Relaxed structures: P63/mmc Ru(0001) on R-3c Al2O3(0001)

3 cells of Ru(0001) on 1 of Al2O3(0001), with [01-10] along [1-210]; the film is strained by +1.6% and +1.6% in the plane and −0.6% along its normal. The learned potential PET-MAD placed the film on the substrate, for up to three pairs of terminations. DFT then relaxed up to 6 Å on each side of the interface, with the rest of the substrate held and the rest of the film rigid, and the same atoms of each slab alone.

The strained slab of P63/mmc Ru(0001) alone (Ru18), relaxed in r2SCAN+rVV10:
18
Lattice="4.7491 0 0 -2.3745 4.1128 0 0 0 24" pbc="T T F"
Ru -0.79 1.369 6.798
Ru 1.585 2.74 6.798
Ru -0.79 4.111 6.798
Ru 0.003 0.001 8.818
Ru 2.378 1.372 8.818
Ru 0.003 2.743 8.818
Ru -0.79 1.37 10.928
Ru 1.585 2.741 10.928
Ru -0.79 4.112 10.928
Ru 0.005 0.003 13.049
Ru 2.379 1.374 13.049
Ru 0.005 2.745 13.049
Ru 1.587 0.004 15.185
Ru -0.788 1.375 15.185
Ru 1.587 2.746 15.185
Ru 0.005 0.004 17.22
Ru 2.38 1.375 17.22
Ru 0.005 2.746 17.22
